Relaxed structures from a DFT study of the Σ29 (520)[001] symmetric tilt grain boundary in CsCl-type IrAl

They can include metastable forms and reference structures, such as a clean host or a free molecule. Learned potentials proposed many of the starting structures, and made any amorphous part.

One form of the boundary (48 Al and 48 Ir atoms), relaxed in r2SCAN:
96
Lattice="2.9936 0 0 0 16.121 0 0 0 27.7651" pbc="T T T"
Ir 0 9.848 0.133
Al 1.497 5.104 0.385
Ir 0 0.399 0.753
Al 1.497 11.815 0.97
Ir 0 7.07 1.2
Al 1.497 2.333 1.631
Ir 0 13.779 1.86
Al 1.497 8.996 2.092
Ir 0 4.295 2.3
Al 1.497 15.762 2.738
Ir 0 10.974 2.865
Al 1.497 6.254 3.147
Ir 0 1.558 3.584
Al 1.497 12.921 3.782
Ir 0 8.202 4.05
Al 1.497 3.545 4.365
Ir 0 14.961 4.665
Al 1.497 10.073 4.792
Ir 0 5.512 4.955
Ir 0 11.932 5.684
Al 1.497 0.763 6.056
Al 1.497 7.459 6.22
Ir 0 2.842 6.289
Al 1.497 13.889 6.333
Ir 0 5.749 7.526
Al 1.497 10.656 7.542
Ir 0 15.265 7.828
Al 1.497 3.771 8.145
Ir 0 8.613 8.308
Al 1.497 13.316 8.849
Ir 0 1.881 9.048
Al 1.497 6.654 9.28
Ir 0 11.361 9.568
Al 1.497 16.1 9.782
Ir 0 4.656 10.189
Al 1.497 9.354 10.296
Ir 0 14.138 10.713
Al 1.497 2.682 10.916
Ir 0 7.431 11.249
Al 1.497 12.142 11.527
Ir 0 0.731 11.828
Al 1.497 5.454 12.073
Ir 0 10.186 12.329
Al 1.497 14.932 12.671
Ir 0 3.483 12.933
Al 1.497 8.235 13.161
Ir 0 12.985 13.467
Al 1.497 1.545 13.772
Ir 0 6.274 14.015
Al 1.497 11.017 14.268
Ir 0 15.722 14.636
Al 1.497 4.306 14.852
Ir 0 9.051 15.082
Al 1.497 13.788 15.514
Ir 0 2.342 15.743
Al 1.497 7.125 15.975
Ir 0 11.826 16.182
Al 1.497 0.359 16.621
Ir 0 5.147 16.748
Al 1.497 9.867 17.03
Ir 0 14.563 17.466
Al 1.497 3.2 17.665
Ir 0 7.919 17.932
Al 1.497 12.576 18.248
Ir 0 1.16 18.547
Al 1.497 6.048 18.675
Ir 0 10.609 18.838
Ir 0 4.189 19.567
Al 1.497 15.358 19.939
Al 1.497 8.662 20.103
Al 1.497 2.232 20.216
Ir 0 13.279 20.172
Al 1.497 5.466 21.424
Ir 0 10.372 21.408
Ir 0 0.856 21.71
Al 1.497 12.35 22.028
Ir 0 7.508 22.191
Al 1.497 2.805 22.731
Ir 0 14.24 22.93
Al 1.497 9.467 23.162
Ir 0 4.76 23.451
Al 1.497 0.021 23.664
Ir 0 11.465 24.072
Al 1.497 6.767 24.179
Ir 0 1.983 24.596
Al 1.497 13.439 24.798
Ir 0 8.69 25.131
Al 1.497 3.979 25.41
Ir 0 15.39 25.71
Al 1.497 10.667 25.956
Ir 0 5.935 26.212
Al 1.497 1.189 26.554
Ir 0 12.638 26.815
Al 1.497 7.886 27.044
Ir 0 3.136 27.35
Al 1.497 14.576 27.655

One form of the boundary (96 Al and 96 Ir atoms), relaxed in r2SCAN:
192
Lattice="5.9872 0 0 0 16.121 0 0 0 27.7372" pbc="T T T"
Ir 0.733 13.754 0.043
Ir 3.727 13.752 0.044
Al 2.232 9.024 0.462
Al 5.228 9.025 0.461
Ir 0.739 4.311 0.744
Ir 3.725 4.31 0.745
Al 2.232 15.703 0.908
Al 5.222 15.705 0.91
Ir 0.737 10.994 1.204
Ir 3.728 10.987 1.183
Ir 0.736 1.523 1.747
Al 2.231 6.283 1.677
Al 5.232 6.285 1.671
Ir 3.724 1.526 1.761
Al 2.231 12.907 2.038
Al 5.225 12.904 2.039
Ir 0.739 8.264 2.376
Ir 3.732 8.264 2.374
Al 5.223 3.498 2.722
Al 2.232 3.479 2.78
Ir 0.735 14.869 2.795
Ir 3.725 14.859 2.808
Al 2.235 10.126 3.305
Al 5.229 10.133 3.3
Ir 0.731 5.383 3.498
Ir 3.739 5.392 3.493
Al 2.23 0.663 3.732
Al 5.21 0.654 3.706
Ir 0.744 12.1 3.944
Ir 3.725 12.104 3.943
Ir 0.69 2.51 4.549
Ir 3.755 2.505 4.565
Al 0.762 7.842 4.808
Al 3.744 7.845 4.804
Al 2.22 14.037 4.815
Al 5.236 13.987 4.784
Ir 3.758 15.905 5.609
Ir 0.687 15.975 5.566
Ir 2.26 5.983 5.783
Ir 5.239 5.997 5.767
Al 3.75 10.693 5.979
Al 0.754 10.757 6.009
Al 2.216 1.644 6.433
Al 3.777 4.044 6.443
Al 0.737 4.064 6.423
Ir 2.249 8.749 6.74
Ir 5.248 8.747 6.741
Ir 0.719 13.349 6.673
Al 3.774 13.369 6.994
Ir 5.29 1.903 7.122
Al 0.759 6.748 7.646
Al 3.75 6.753 7.649
Ir 2.257 11.402 7.993
Ir 5.245 11.389 8.009
Al 0.731 15.836 8.019
Al 3.779 15.953 8.091
Ir 2.259 4.691 8.438
Ir 5.253 4.68 8.444
Al 0.76 9.445 8.738
Al 3.749 9.449 8.735
Al 0.804 2.652 9.048
Ir 2.249 14.035 9.029
Al 3.732 2.654 9.054
Ir 5.265 14.021 9.05
Ir 2.257 7.485 9.604
Ir 5.25 7.461 9.601
Al 0.766 12.137 9.905
Al 3.749 12.14 9.907
Ir 2.257 0.739 9.979
Ir 5.267 0.746 9.978
Al 0.764 5.48 10.373
Al 3.753 5.479 10.372
Ir 5.247 10.181 10.75
Ir 2.259 10.192 10.755
Al 0.769 14.903 10.902
Al 3.752 14.9 10.887
Ir 2.26 3.498 11.135
Ir 5.255 3.498 11.138
Al 3.754 8.25 11.564
Al 0.76 8.251 11.565
Al 3.754 1.546 11.945
Ir 2.259 12.948 11.852
Ir 5.251 12.945 11.852
Al 0.768 1.551 11.953
Ir 2.259 6.28 12.329
Ir 5.251 6.277 12.34
Al 0.76 10.998 12.695
Al 3.755 10.997 12.694
Ir 2.261 15.722 12.841
Ir 5.254 15.732 12.82
Al 0.761 4.316 13.118
Al 3.758 4.314 13.116
Ir 2.258 9.047 13.503
Ir 5.251 9.047 13.503
Al 0.763 13.758 13.754
Al 3.756 13.758 13.753
Ir 2.26 2.369 13.912
Ir 5.254 2.367 13.912
Al 0.759 7.096 14.33
Al 3.755 7.097 14.33
Ir 2.262 11.811 14.613
Ir 5.249 11.81 14.613
Al 0.766 0.416 14.779
Al 3.755 0.418 14.777
Ir 2.26 5.134 15.052
Ir 5.251 5.127 15.073
Al 0.755 9.836 15.539
Al 3.756 9.838 15.546
Ir 2.264 14.595 15.629
Ir 5.251 14.598 15.615
Al 0.762 3.217 15.908
Al 3.756 3.214 15.906
Ir 2.255 7.857 16.242
Ir 5.248 7.857 16.245
Al 0.764 12.623 16.591
Al 3.755 12.642 16.648
Ir 2.262 1.262 16.677
Ir 5.252 1.252 16.664
Al 0.759 5.988 17.169
Al 3.752 5.996 17.173
Ir 2.249 10.729 17.361
Ir 5.256 10.738 17.366
Al 0.778 15.467 17.575
Al 3.757 15.458 17.6
Ir 2.262 4.017 17.811
Ir 5.244 4.021 17.812
Ir 2.232 13.616 18.433
Ir 5.297 13.612 18.418
Al 0.751 2.134 18.653
Al 3.767 2.084 18.684
Al 2.244 8.276 18.673
Al 5.225 8.279 18.676
Ir 5.3 0.146 19.435
Ir 2.229 0.216 19.478
Ir 0.748 10.124 19.635
Ir 3.727 10.138 19.652
Al 2.237 5.428 19.847
Al 5.233 5.364 19.878
Al 2.21 12.077 20.312
Al 5.25 12.058 20.292
Al 3.771 14.477 20.302
Ir 5.268 2.772 20.541
Ir 0.739 7.374 20.609
Ir 3.738 7.372 20.609
Al 2.213 2.752 20.862
Ir 0.698 14.218 20.99
Al 2.238 9.368 21.518
Al 5.228 9.373 21.515
Al 5.256 0.285 21.888
Ir 0.742 4.732 21.878
Ir 3.73 4.719 21.862
Al 2.208 0.168 21.96
Ir 0.734 11.441 22.312
Ir 3.729 11.43 22.306
Al 2.238 6.672 22.603
Al 5.228 6.676 22.606
Ir 0.722 2.1 22.919
Ir 3.739 2.086 22.897
Al 2.256 13.467 22.923
Al 5.184 13.469 22.916
Ir 3.73 8.637 23.473
Ir 0.737 8.66 23.469
Al 2.238 3.981 23.776
Al 5.221 3.984 23.774
Ir 0.72 15.375 23.846
Ir 3.73 15.382 23.847
Al 2.234 10.642 24.24
Al 5.223 10.641 24.242
Ir 0.74 5.94 24.619
Ir 3.728 5.93 24.623
Al 2.236 1.221 24.756
Al 5.218 1.218 24.771
Ir 0.732 12.623 25.006
Ir 3.727 12.623 25.003
Al 2.233 7.871 25.433
Al 5.227 7.87 25.433
Ir 0.737 3.176 25.721
Ir 3.728 3.173 25.721
Al 2.233 14.575 25.813
Al 5.219 14.57 25.822
Ir 0.736 9.844 26.208
Ir 3.728 9.842 26.198
Al 2.232 5.124 26.562
Al 5.227 5.123 26.564
Ir 0.733 0.389 26.688
Ir 3.727 0.399 26.709
Al 2.229 11.807 26.985
Al 5.226 11.805 26.987
Ir 0.736 7.074 27.371
Ir 3.73 7.074 27.372
Al 2.231 2.363 27.621
Al 5.224 2.363 27.622

One form of the boundary (48 Al and 48 Ir atoms), relaxed in r2SCAN:
96
Lattice="2.9936 0 0 0 16.121 0 0 0 27.8775" pbc="T T T"
Ir 2.245 14.499 0.179
Ir 2.245 5.053 0.502
Al 0.748 9.788 0.481
Al 0.748 0.341 0.932
Al 0.748 7.037 1.435
Ir 2.245 11.725 1.356
Ir 2.245 2.303 1.673
Al 0.748 13.661 2.216
Ir 2.245 8.98 2.385
Al 0.748 4.285 2.471
Ir 2.245 15.647 2.864
Ir 2.245 6.242 3.276
Al 0.748 10.896 3.435
Al 0.748 1.567 3.701
Ir 2.245 12.861 4.189
Ir 2.245 3.58 4.369
Al 0.748 8.11 4.354
Al 0.748 14.767 4.939
Al 0.748 5.497 5.271
Ir 2.245 10.003 5.294
Ir 2.245 0.585 5.478
Al 2.245 3.069 6.729
Al 2.245 12.382 6.726
Ir 0.748 7.72 6.821
Ir 0.748 1.197 7.653
Al 2.245 5.881 7.705
Ir 0.748 10.49 7.743
Al 2.245 15.281 7.949
Ir 0.748 3.975 8.623
Al 2.245 8.601 8.65
Ir 0.748 13.369 8.757
Al 2.245 1.999 9.497
Al 2.245 11.387 9.633
Ir 0.748 6.669 9.684
Ir 0.748 16.092 10.197
Al 2.245 4.731 10.544
Ir 0.748 9.437 10.631
Al 2.245 14.129 10.814
Ir 0.748 2.771 11.419
Al 2.245 7.498 11.545
Ir 0.748 12.205 11.65
Al 2.245 0.78 12.139
Ir 0.748 5.535 12.479
Al 2.245 10.256 12.532
Ir 0.748 14.947 12.881
Al 2.245 3.589 13.364
Ir 0.748 8.29 13.467
Al 2.245 13.01 13.642
Ir 0.748 1.622 14.118
Al 2.245 6.333 14.42
Ir 0.748 11.068 14.441
Al 2.245 15.78 14.871
Ir 0.748 4.396 15.295
Al 2.245 9.084 15.373
Ir 0.748 13.818 15.612
Al 2.245 2.46 16.155
Ir 0.748 7.141 16.324
Al 2.245 11.836 16.409
Ir 0.748 0.474 16.803
Ir 0.748 9.879 17.215
Al 2.245 5.225 17.373
Al 2.245 14.554 17.64
Ir 0.748 3.26 18.128
Al 2.245 8.011 18.293
Ir 0.748 12.541 18.308
Al 2.245 1.354 18.878
Ir 0.748 6.118 19.233
Al 2.245 10.624 19.21
Ir 0.748 15.536 19.417
Al 0.748 3.739 20.665
Al 0.748 13.053 20.667
Ir 2.245 8.401 20.759
Al 0.748 10.24 21.644
Ir 2.245 14.924 21.591
Ir 2.245 5.631 21.681
Al 0.748 0.84 21.888
Al 0.748 7.52 22.589
Ir 2.245 12.146 22.562
Ir 2.245 2.753 22.696
Al 0.748 14.122 23.436
Al 0.748 4.735 23.572
Ir 2.245 9.452 23.623
Ir 2.245 0.029 24.136
Al 0.748 11.39 24.482
Ir 2.245 6.684 24.57
Al 0.748 1.992 24.753
Ir 2.245 13.35 25.357
Al 0.748 8.623 25.484
Ir 2.245 3.916 25.588
Al 0.748 15.341 26.078
Ir 2.245 10.586 26.418
Al 0.748 5.865 26.471
Ir 2.245 1.174 26.82
Al 0.748 12.532 27.303
Ir 2.245 7.831 27.406
Al 0.748 3.111 27.581

One form of the boundary (48 Al and 48 Ir atoms), relaxed in r2SCAN:
96
Lattice="2.9936 0 0 0 16.121 0 0 0 28.0626" pbc="T T T"
Ir 0.748 12.596 0.122
Al 2.245 7.841 0.438
Ir 0.748 3.142 0.685
Al 2.245 14.569 0.851
Ir 0.748 9.8 1.313
Al 2.245 5.101 1.508
Ir 0.748 0.376 1.716
Al 2.245 11.772 2.105
Ir 0.748 7.049 2.37
Al 2.245 2.33 2.593
Ir 0.748 13.728 2.863
Al 2.245 8.981 3.299
Ir 0.748 4.302 3.433
Al 2.245 15.673 3.678
Ir 0.748 10.946 4.053
Al 2.245 6.284 4.354
Ir 0.748 1.506 4.491
Al 2.245 12.875 4.874
Ir 0.748 8.214 5.209
Al 2.245 3.512 5.358
Ir 0.748 14.844 5.611
Ir 0.748 5.459 6.241
Al 2.245 10.067 6.163
Al 2.245 0.644 6.462
Ir 0.748 12.051 6.791
Ir 0.748 2.59 7.179
Al 2.245 13.985 7.631
Al 0.748 7.659 7.676
Al 2.245 4.621 8.021
Ir 0.748 15.98 8.379
Al 0.748 10.675 8.871
Al 2.245 1.702 9.189
Ir 0.748 13.326 9.531
Ir 2.245 8.586 9.561
Ir 0.748 3.639 9.747
Al 0.748 6.696 10.509
Ir 2.245 11.379 10.868
Al 0.748 15.808 10.887
Ir 2.245 4.893 11.53
Al 0.748 9.421 11.579
Ir 2.245 13.993 11.891
Al 0.748 2.718 12.126
Ir 2.245 7.537 12.543
Ir 2.245 0.754 12.849
Al 0.748 12.138 12.783
Al 0.748 5.558 13.429
Ir 2.245 10.212 13.623
Al 0.748 14.927 13.759
Ir 2.245 3.525 14.153
Al 0.748 8.28 14.47
Ir 2.245 12.979 14.717
Al 0.748 1.552 14.883
Ir 2.245 6.321 15.345
Al 0.748 11.02 15.539
Ir 2.245 15.745 15.747
Al 0.748 4.349 16.136
Ir 2.245 9.073 16.402
Al 0.748 13.791 16.624
Ir 2.245 2.393 16.894
Al 0.748 7.14 17.331
Ir 2.245 11.819 17.464
Al 0.748 0.448 17.71
Ir 2.245 5.175 18.085
Al 0.748 9.837 18.385
Ir 2.245 14.615 18.522
Al 0.748 3.246 18.905
Ir 2.245 7.907 19.24
Al 0.748 12.609 19.389
Ir 2.245 1.277 19.642
Al 0.748 6.054 20.194
Ir 2.245 10.662 20.273
Al 0.748 15.477 20.494
Ir 2.245 4.07 20.822
Ir 2.245 13.531 21.21
Al 0.748 2.136 21.663
Al 2.245 8.462 21.707
Al 0.748 11.5 22.052
Ir 2.245 0.141 22.41
Al 2.245 5.446 22.902
Al 0.748 14.419 23.22
Ir 2.245 2.796 23.562
Ir 0.748 7.535 23.593
Ir 2.245 12.482 23.779
Al 2.245 9.425 24.541
Al 2.245 0.313 24.918
Ir 0.748 4.742 24.899
Al 2.245 6.7 25.611
Ir 0.748 11.228 25.562
Ir 0.748 2.128 25.922
Al 2.245 13.403 26.157
Ir 0.748 8.584 26.574
Al 2.245 3.983 26.814
Ir 0.748 15.367 26.881
Al 2.245 10.563 27.46
Ir 0.748 5.909 27.654
Al 2.245 1.194 27.791

The cleaved cell (48 Al and 48 Ir atoms), relaxed in r2SCAN with forces of up to 0.11 eV/Å left:
96
Lattice="2.9936 0 0 0 16.121 0 0 0 40.7651" pbc="T T F"
Ir 0.001 2.908 6.584
Al 1.498 0.984 7.091
Ir 0.001 5.724 7.643
Al 1.498 10.284 7.81
Ir 0.001 15.295 8.09
Al 1.498 3.845 8.293
Ir 0.001 8.516 8.586
Al 1.498 13.346 8.676
Ir 0.001 1.894 9.221
Al 1.498 6.592 9.369
Ir 0.001 11.388 9.548
Al 1.498 16.042 9.937
Ir 0.001 4.631 10.333
Al 1.498 9.355 10.442
Ir 0.001 14.07 10.8
Al 1.498 2.677 11.087
Ir 0.001 7.401 11.367
Al 1.498 12.144 11.561
Ir 0.001 0.719 11.937
Al 1.498 5.463 12.203
Ir 0.001 10.201 12.391
Al 1.498 14.889 12.731
Ir 0.001 3.487 13.064
Al 1.498 8.235 13.254
Ir 0.001 12.96 13.558
Al 1.498 1.526 13.883
Ir 0.001 6.277 14.136
Al 1.498 11.019 14.356
Ir 0.001 15.708 14.713
Al 1.498 4.311 14.978
Ir 0.001 9.055 15.168
Al 1.498 13.777 15.593
Ir 0.001 2.341 15.843
Al 1.498 7.132 16.086
Ir 0.001 11.818 16.276
Al 1.498 0.343 16.706
Ir 0.001 5.151 16.865
Al 1.498 9.868 17.123
Ir 0.001 14.557 17.541
Al 1.498 3.199 17.771
Ir 0.001 7.922 18.04
Al 1.498 12.58 18.335
Ir 0.001 1.162 18.63
Al 1.498 6.051 18.788
Ir 0.001 10.606 18.935
Ir 0.001 4.196 19.681
Al 1.498 15.356 20.035
Al 1.498 8.648 20.219
Al 1.498 2.23 20.3
Ir 0.001 13.279 20.254
Al 1.498 5.488 21.535
Ir 0.001 10.37 21.502
Ir 0.001 0.875 21.794
Al 1.498 12.354 22.114
Ir 0.001 7.522 22.308
Al 1.498 2.835 22.811
Ir 0.001 14.246 22.989
Al 1.498 9.478 23.275
Ir 0.001 4.786 23.561
Al 1.498 0.03 23.737
Ir 0.001 11.466 24.156
Al 1.498 6.783 24.307
Ir 0.001 2.006 24.669
Al 1.498 13.444 24.867
Ir 0.001 8.703 25.252
Al 1.498 4.004 25.516
Ir 0.001 15.393 25.747
Al 1.498 10.68 26.06
Ir 0.001 5.963 26.349
Al 1.498 1.204 26.614
Ir 0.001 12.635 26.877
Al 1.498 7.905 27.189
Ir 0.001 3.161 27.437
Al 1.498 14.58 27.699
Ir 0.001 9.864 28.018
Al 1.498 5.127 28.292
Ir 0.001 0.39 28.517
Al 1.498 11.829 28.85
Ir 0.001 7.112 29.142
Al 1.498 2.339 29.455
Ir 0.001 13.781 29.633
Al 1.498 9.062 30.004
Ir 0.001 4.309 30.177
Al 1.498 15.779 30.55
Ir 0.001 11.009 30.772
Al 1.498 6.247 31.057
Ir 0.001 1.578 31.315
Al 1.498 13.028 31.625
Ir 0.001 8.298 31.988
Al 1.498 3.364 32.314
Ir 0.001 14.972 32.401
Ir 0.001 5.367 32.869
Al 1.498 10.229 32.872
Ir 0.001 12.163 33.463
Al 1.498 7.131 33.698
Al 1.498 14.042 34.181

The cleaved cell (48 Al and 48 Ir atoms), relaxed in r2SCAN with forces of up to 0.11 eV/Å left:
96
Lattice="2.9936 0 0 0 16.121 0 0 0 40.7651" pbc="T T F"
Al 1.498 10.247 6.524
Ir 0.001 15.239 6.864
Ir 0.001 8.473 7.335
Al 1.498 13.357 7.394
Al 1.498 6.459 7.905
Ir 0.001 1.901 7.979
Ir 0.001 11.418 8.232
Al 1.498 0.009 8.604
Ir 0.001 4.659 8.903
Al 1.498 9.352 9.147
Ir 0.001 14.113 9.491
Al 1.498 2.746 9.714
Ir 0.001 7.401 10.01
Al 1.498 12.17 10.235
Ir 0.001 0.734 10.651
Al 1.498 5.428 10.76
Ir 0.001 10.215 11.062
Al 1.498 14.918 11.408
Ir 0.001 3.472 11.739
Al 1.498 8.214 11.883
Ir 0.001 12.981 12.223
Al 1.498 1.545 12.56
Ir 0.001 6.263 12.752
Al 1.498 11.028 13.015
Ir 0.001 15.717 13.402
Al 1.498 4.311 13.615
Ir 0.001 9.052 13.811
Al 1.498 13.785 14.258
Ir 0.001 2.337 14.534
Al 1.498 7.121 14.699
Ir 0.001 11.823 14.934
Al 1.498 0.35 15.383
Ir 0.001 5.152 15.504
Al 1.498 9.865 15.764
Ir 0.001 14.556 16.219
Al 1.498 3.2 16.43
Ir 0.001 7.92 16.671
Al 1.498 12.575 16.999
Ir 0.001 1.151 17.317
Al 1.498 6.05 17.42
Ir 0.001 10.599 17.584
Ir 0.001 4.195 18.325
Al 1.498 15.356 18.667
Al 1.498 8.651 18.85
Ir 0.001 13.281 18.918
Al 1.498 2.233 18.971
Al 1.498 5.467 20.173
Ir 0.001 10.36 20.157
Ir 0.001 0.865 20.473
Al 1.498 12.344 20.767
Ir 0.001 7.506 20.943
Al 1.498 2.808 21.48
Ir 0.001 14.225 21.675
Al 1.498 9.462 21.92
Ir 0.001 4.767 22.209
Al 1.498 0.009 22.403
Ir 0.001 11.448 22.823
Al 1.498 6.77 22.935
Ir 0.001 1.99 23.35
Al 1.498 13.422 23.539
Ir 0.001 8.681 23.898
Al 1.498 3.992 24.155
Ir 0.001 15.376 24.439
Al 1.498 10.655 24.713
Ir 0.001 5.943 24.99
Al 1.498 1.18 25.282
Ir 0.001 12.613 25.561
Al 1.498 7.885 25.824
Ir 0.001 3.155 26.1
Al 1.498 14.552 26.373
Ir 0.001 9.834 26.673
Al 1.498 5.124 26.926
Ir 0.001 0.377 27.216
Al 1.498 11.786 27.509
Ir 0.001 7.079 27.774
Al 1.498 2.339 28.064
Ir 0.001 13.752 28.346
Al 1.498 9.019 28.653
Ir 0.001 4.306 28.858
Al 1.498 15.699 29.204
Ir 0.001 10.958 29.429
Al 1.498 6.281 29.729
Ir 0.001 1.515 29.96
Al 1.498 12.932 30.287
Ir 0.001 8.246 30.635
Al 1.498 3.473 30.831
Ir 0.001 14.972 31.195
Al 1.498 10.158 31.529
Ir 0.001 5.441 31.572
Al 1.498 0.767 32.099
Ir 0.001 12.097 32.118
Al 1.498 7.335 32.556
Ir 0.001 2.704 32.666
Al 1.498 13.855 32.936
Al 1.498 4.468 33.669
Ir 0.001 6.355 34.241
